Relaxed crystal structures

Ba2PbTeO6 (R-3), relaxed in r2SCAN:
{"group": "R-3", "cell": {"a": 6.183, "c": 14.719}, "sites": [["Ba", "6c", 0, 0, 0.2475], ["Pb", "3b", 0, 0, 0.5], ["Te", "3a", 0, 0, 0], ["O", "18f", 0.2047, 0.288, 0.0761]]}

Ba2PbTeO6 (R-3), relaxed in PBEsol:
{"group": "R-3", "cell": {"a": 6.169, "c": 14.59}, "sites": [["Ba", "6c", 0, 0, 0.2467], ["Pb", "3b", 0, 0, 0.5], ["Te", "3a", 0, 0, 0], ["O", "18f", 0.2113, 0.2883, 0.0773]]}

Ra2PbTeO6 (R-3), relaxed in r2SCAN:
{"group": "R-3", "cell": {"a": 6.205, "c": 15.09}, "sites": [["Ra", "6c", 0, 0, 0.2496], ["Pb", "3b", 0, 0, 0.5], ["Te", "3a", 0, 0, 0], ["O", "18f", 0.176, 0.2937, 0.0744]]}

Ra2BaTeO6 (R-3), relaxed in r2SCAN:
{"group": "R-3", "cell": {"a": 6.345, "c": 15.17}, "sites": [["Ra", "6c", 0, 0, 0.2474], ["Ba", "3b", 0, 0, 0.5], ["Te", "3a", 0, 0, 0], ["O", "18f", 0.1924, 0.2824, 0.0739]]}

Cs2ThTeO6 (Fm-3m), relaxed in r2SCAN:
{"group": "Fm-3m", "cell": {"a": 8.63}, "sites": [["Cs", "8c", 0.25, 0.25, 0.25], ["Th", "4b", 0.5, 0.5, 0.5], ["Te", "4a", 0, 0, 0], ["O", "24e", 0.2278, 0, 0]]}

Ba2PbTeO6 (C2/m), relaxed in r2SCAN:
{"group": "I2/m", "cell": {"a": 6.198, "b": 6.073, "c": 8.632, "beta": 88.99}, "sites": [["Ba", "4i", 0.5055, 0, 0.2527], ["Pb", "2c", 0, 0, 0.5], ["Te", "2a", 0, 0, 0], ["O", "4i", 0.0714, 0, 0.2184], ["O", "8j", 0.2162, 0.2256, -0.0398]]}

Ra2BaTeO6 (C2/m), relaxed in r2SCAN:
{"group": "C2/m", "cell": {"a": 10.841, "b": 6.242, "c": 6.362, "beta": 125.02}, "sites": [["Ra", "4i", 0.2468, 0, 0.7424], ["Ba", "2a", 0, 0, 0], ["Te", "2d", 0, 0.5, 0.5], ["O", "4i", 0.2863, 0, 0.2261], ["O", "8j", 0.0334, 0.2802, 0.3217]]}

Ra2BaTeO6 (Pc), relaxed in r2SCAN:
{"group": "Pn", "cell": {"a": 6.364, "b": 6.31, "c": 8.941, "beta": 88.25}, "sites": [["Te", "2a", 0, 0.2522, 0], ["Ra", "2a", -0.0006, 0.2457, 0.5006], ["Ra", "2a", 0.5078, 0.2302, 0.2535], ["Ba", "2a", 0.4864, 0.2786, 0.747], ["O", "2a", 0.0801, 0.2805, 0.2073], ["O", "2a", 0.9105, 0.2294, 0.7941], ["O", "2a", 0.1856, 0.4882, 0.9465], ["O", "2a", 0.8225, 0.0112, 0.0549], ["O", "2a", 0.2334, 0.0625, 0.9552], ["O", "2a", 0.7706, 0.4486, 0.0421]]}
